Relaxed crystal structures

ErCoSi (Pnma), relaxed in r2SCAN:
{"group": "Pnma", "cell": {"a": 6.807, "b": 4.165, "c": 6.856}, "sites": [["Er", "4c", 0.019, 0.25, 0.1929], ["Co", "4c", 0.3473, 0.25, 0.9322], ["Si", "4c", 0.1957, 0.25, 0.6042]]}

Co2Zn11 (I-43m), relaxed in r2SCAN:
{"group": "I-43m", "cell": {"a": 8.837}, "sites": [["Co", "8c", 0.1727, 0.1727, 0.1727], ["Zn", "8c", 0.3964, 0.3964, 0.3964], ["Zn", "12e", 0.3552, 0, 0], ["Zn", "24g", 0.1949, 0.1949, 0.4524]]}

PrCo2B2 (I4/mmm), relaxed in r2SCAN:
{"group": "I4/mmm", "cell": {"a": 3.57, "c": 10.1}, "sites": [["Pr", "2a", 0, 0, 0], ["Co", "4d", 0, 0.5, 0.25], ["B", "4e", 0, 0, 0.3331]]}

Dy6CoTe2 (Amm2), relaxed in r2SCAN:
{"group": "Amm2", "cell": {"a": 3.931, "b": 14.618, "c": 8.22}, "sites": [["Dy", "2a", 0, 0, 0], ["Dy", "2b", 0.5, 0, 0.372], ["Dy", "4d", 0, 0.2018, 0.4039], ["Dy", "4e", 0.5, 0.119, 0.7182], ["Co", "2a", 0, 0, 0.6324], ["Te", "4e", 0.5, 0.1662, 0.1041]]}

Dy6CoTe2 (Amm2), no spin, relaxed in r2SCAN:
{"group": "Amm2", "cell": {"a": 3.925, "b": 14.558, "c": 8.236}, "sites": [["Dy", "2a", 0, 0, 0], ["Dy", "2b", 0.5, 0, 0.3784], ["Dy", "4d", 0, 0.2017, 0.4084], ["Dy", "4e", 0.5, 0.1194, 0.7211], ["Co", "2a", 0, 0, 0.647], ["Te", "4e", 0.5, 0.165, 0.1088]]}

Hf3Ni2Si3 (Cmcm), relaxed in r2SCAN:
{"group": "Cmcm", "cell": {"a": 3.825, "b": 9.8, "c": 12.854}, "sites": [["Hf", "4c", 0, 0.1337, 0.25], ["Hf", "8f", 0, 0.4264, 0.1177], ["Ni", "8f", 0, 0.2814, 0.5881], ["Si", "4c", 0, 0.8386, 0.25], ["Si", "8f", 0, 0.1118, 0.0407]]}

TmCoIn5 (P4/mmm), relaxed in r2SCAN:
{"group": "P4/mmm", "cell": {"a": 4.525, "c": 7.393}, "sites": [["Tm", "1a", 0, 0, 0], ["Co", "1b", 0, 0, 0.5], ["In", "1c", 0.5, 0.5, 0], ["In", "4i", 0, 0.5, 0.3058]]}

Sm4Co3Ga16 (P4/mmm), relaxed in r2SCAN:
{"group": "P4/mmm", "cell": {"a": 6.026, "c": 11.132}, "sites": [["Sm", "4i", 0, 0.5, 0.196], ["Co", "1a", 0, 0, 0], ["Co", "2e", 0, 0.5, 0.5], ["Ga", "2g", 0, 0, 0.2196], ["Ga", "2h", 0.5, 0.5, 0.1916], ["Ga", "4j", 0.281, 0.281, 0], ["Ga", "8r", 0.2488, 0.2488, 0.3869]]}
